Relaxed surfaces of Li7Nb9O18 (P63/mmc)

Miller indices refer to the conventional cell with roughly a = 8.8 Å, c = 10.4 Å. A slab's termination, or an adsorbate's site, needn't be the most stable one. Unless it was free, the lattice is the bulk crystal's, which may come from another functional.

A (10-11) slab (56 Li, 72 Nb and 144 O atoms), relaxed in r2SCAN:
272
Lattice="13.6205 0 0 -5.6426 16.6007 0 0 0 27.054" pbc="T T F"
O 0.964 1.813 7.371
O -0.044 4.658 7.389
O -0.938 7.333 7.372
O -1.92 10.215 7.373
O -2.84 12.881 7.39
O -3.773 15.751 7.371
Li 0.146 0.05 7.481
Nb 2.831 0.962 7.503
Nb 1.804 3.725 7.526
Li -1.794 5.504 7.535
Nb 0.935 6.459 7.525
Nb -0.094 9.228 7.491
Li -3.712 11.143 7.537
Nb -0.966 12.049 7.524
Nb -1.941 14.747 7.527
O 7.662 1.084 8.015
O 5.841 6.613 7.955
O 4.836 9.389 8.006
O 3.029 14.915 7.956
O 6.675 3.781 8.114
O 3.857 12.086 8.121
Li 5.986 0.397 8.636
Li 3.15 8.723 8.638
Li 4.955 3.298 8.68
Li 2.139 11.586 8.68
O 3.029 2.575 8.805
O 1.127 8.131 8.785
O 0.201 10.841 8.786
O -1.666 16.406 8.804
O 1.983 5.289 8.878
O -0.846 13.614 8.878
Nb 6.829 5.498 9.141
Nb 4.019 13.806 9.144
Nb 7.916 2.617 9.2
Nb 5.928 8.167 9.224
Nb 5.097 10.915 9.199
Nb 3.12 16.469 9.229
O 7.802 7.278 9.32
O 5.004 15.582 9.304
O 0.02 0.01 9.446
O 9.685 1.69 9.394
O 8.649 4.57 9.393
O 6.871 9.983 9.379
O 5.826 12.853 9.41
Nb 1.015 1.888 9.55
O -0.854 2.751 9.529
O -1.845 5.582 9.457
Nb -0.888 7.433 9.544
O -2.805 8.309 9.538
Nb -1.816 10.168 9.544
O -3.7 11.054 9.458
O -4.649 13.899 9.526
Nb -3.69 15.722 9.549
Li 11.462 0.801 9.628
Nb 0.045 4.631 9.56
Li 8.658 8.998 9.65
Nb -2.786 12.958 9.56
Li 6.77 14.562 9.627
Li 9.518 6.366 9.659
O 5.874 2.019 9.929
O 3.985 7.569 9.922
O 3.05 10.321 9.927
O 1.175 15.869 9.927
O 4.95 4.708 9.956
O 2.129 13.008 9.956
Li 3.962 1.329 10.575
Li 2.961 4.221 10.562
Li 2.094 6.782 10.584
Li 1.136 9.627 10.558
Li 0.124 12.526 10.582
Li -0.714 15.095 10.565
O 1.109 3.426 10.934
O 0.131 6.254 10.914
O -1.727 11.725 10.916
O -2.679 14.562 10.933
O 2.047 0.694 10.967
O -0.775 8.995 10.97
Nb 6.899 0.813 11.344
O 6.897 5.355 11.344
Nb 5.024 6.34 11.299
Nb 4.073 9.112 11.339
O 4.076 13.653 11.346
Nb 2.207 14.642 11.3
Li 9.885 1.78 11.407
O 7.859 2.723 11.358
Nb 5.913 3.561 11.393
Li 8.875 4.599 11.387
O 5.96 8.231 11.363
Li 7.067 10.072 11.397
O 5.034 11.021 11.356
Nb 3.087 11.86 11.393
Li 6.046 12.895 11.401
O 3.144 16.532 11.369
O 11.82 0.965 11.545
O 8.995 9.263 11.549
O 7.135 14.734 11.548
Nb 0.1 0.03 11.623
Nb -0.828 2.823 11.616
O 10.858 3.689 11.586
Nb -1.771 5.552 11.603
O 9.954 6.434 11.553
Nb -2.713 8.333 11.641
Nb -3.662 11.122 11.603
O 8.034 11.991 11.584
Nb -4.584 13.858 11.614
O 4.956 0.136 11.93
O 3.12 5.697 11.909
O 2.131 8.434 11.927
O 0.301 14.001 11.91
O 4.001 2.904 11.951
O 1.174 11.207 11.95
Li 2.051 2.258 12.632
Li 0.188 7.744 12.626
Li -0.776 10.567 12.624
Li -2.631 16.042 12.619
O 0.171 1.633 13.022
O -1.69 7.092 13.023
O -2.654 9.947 13.02
O -4.516 15.403 13.023
O -0.799 4.366 13.07
O -3.621 12.658 13.07
Nb 5.035 1.701 13.394
Nb 4.07 4.495 13.397
O 5.096 6.364 13.392
Nb 3.154 7.231 13.387
Nb 2.21 9.998 13.392
Nb 1.247 12.799 13.399
O 2.277 14.665 13.395
Nb 0.335 15.53 13.39
O 6.986 0.827 13.466
Li 7.978 2.717 13.527
O 6.02 3.597 13.474
Li 7.008 5.576 13.547
Li 6.127 8.147 13.507
O 4.163 9.127 13.462
Li 5.156 11.007 13.526
O 3.194 11.894 13.473
Li 4.184 13.876 13.549
Li 3.308 16.448 13.505
O 9.94 1.83 13.581
O 8.972 4.597 13.592
O 7.114 10.127 13.58
O 6.148 12.897 13.588
Nb 11.888 0.925 13.655
Nb 10.924 3.726 13.662
Nb 9.98 6.493 13.667
O 8.038 7.359 13.662
Nb 9.064 9.228 13.657
Nb 8.1 12.023 13.66
Nb 7.157 14.795 13.664
O 5.215 15.66 13.659
O 3.135 1.065 13.984
O 2.168 3.777 14.034
O 1.204 6.632 14.031
O 0.313 9.357 13.984
O -0.657 12.091 14.032
O -1.613 14.921 14.031
Li 0.29 3.157 14.43
Li -0.674 5.98 14.428
Li -2.537 11.466 14.422
Li -3.497 14.283 14.435
O 11.961 2.517 15.104
O 11.004 5.29 15.127
O 10.014 8.026 15.145
O 9.133 10.82 15.103
O 8.178 13.588 15.124
O 7.191 16.323 15.144
Nb 2.227 5.39 15.413
Nb 0.342 10.901 15.438
Nb -0.586 13.694 15.431
Nb -1.545 16.466 15.44
O 5.1 1.733 15.47
Nb 3.176 2.602 15.451
O 4.139 4.461 15.505
O 3.181 7.29 15.501
Nb 1.285 8.171 15.451
O 2.277 10.035 15.468
O 1.315 12.759 15.509
O 0.357 15.59 15.506
Li 3.249 11.944 15.647
O 9.058 0.071 15.708
Li 7.088 0.828 15.653
Nb 10.047 1.864 15.661
O 8.101 2.703 15.698
Li 6.067 3.652 15.657
Nb 9.061 4.612 15.715
O 7.174 5.493 15.691
O 6.237 8.368 15.71
Li 4.259 9.125 15.667
Nb 7.221 10.163 15.661
O 5.275 11.001 15.696
Nb 6.236 12.911 15.71
O 4.348 13.792 15.685
Nb 8.11 7.384 15.755
Nb 5.284 15.683 15.754
O 1.24 1.999 16.138
O 0.289 4.729 16.084
O -0.617 7.469 16.14
O -1.595 10.298 16.12
O -2.533 13.03 16.087
O -3.45 15.763 16.121
Li 13.01 1.198 16.472
Li 11.998 4.096 16.496
Li 11.04 6.942 16.47
Li 10.173 9.503 16.492
Li 9.172 12.395 16.479
Li 8.206 15.23 16.489
O 11.006 0.716 17.098
O 10.085 3.403 17.127
O 9.15 6.155 17.132
O 8.184 9.016 17.098
O 7.26 11.705 17.125
O 6.317 14.456 17.127
Li 4.477 4.726 17.404
Li 3.617 7.358 17.395
Li 1.672 12.923 17.426
Li 0.722 15.763 17.427
Nb 2.3 0.766 17.494
Nb 1.33 3.555 17.51
O 2.319 5.415 17.516
Nb 0.402 6.291 17.51
Nb -0.531 9.093 17.494
O 0.368 10.973 17.525
Nb -1.501 11.836 17.504
Nb -2.439 14.602 17.505
O -1.479 16.426 17.528
O 7.308 0.871 17.644
O 3.214 2.67 17.596
O 1.358 8.142 17.597
O -0.506 13.714 17.608
O 6.264 3.741 17.675
O 5.333 6.446 17.734
O 4.486 9.154 17.661
O 3.449 12.033 17.66
Nb 7.206 5.556 17.83
Nb 4.372 13.856 17.825
O 2.488 14.742 17.75
Nb 8.037 2.809 17.855
Nb 6.306 8.225 17.913
Nb 5.218 11.107 17.854
Nb 3.473 16.518 17.91
O 0.36 0.109 18.176
O -2.47 8.434 18.176
O -3.515 11.149 18.249
O -0.687 2.882 18.268
O -1.613 5.593 18.269
O -4.463 13.918 18.25
Li 10.995 2.137 18.374
Li 9.984 5.001 18.416
Li 8.179 10.425 18.374
Li 7.148 13.327 18.418
O 9.277 1.638 18.933
O 6.459 9.942 18.94
O 8.299 4.335 19.048
O 5.472 12.64 19.039
O 7.293 7.111 19.099
O 4.463 15.41 19.098
Nb 0.479 1.675 19.53
Li 3.226 2.58 19.517
Nb -1.422 7.264 19.529
Li 1.308 8.219 19.519
Nb -2.291 9.998 19.528
Nb -4.188 15.578 19.527
Nb -0.392 4.496 19.563
Nb -3.317 12.762 19.551
Li -0.632 13.674 19.573
O 2.354 0.843 19.664
O 1.433 3.509 19.681
O 0.452 6.391 19.682
O -0.442 9.066 19.665
O -1.451 11.911 19.683
O -2.356 14.573 19.683
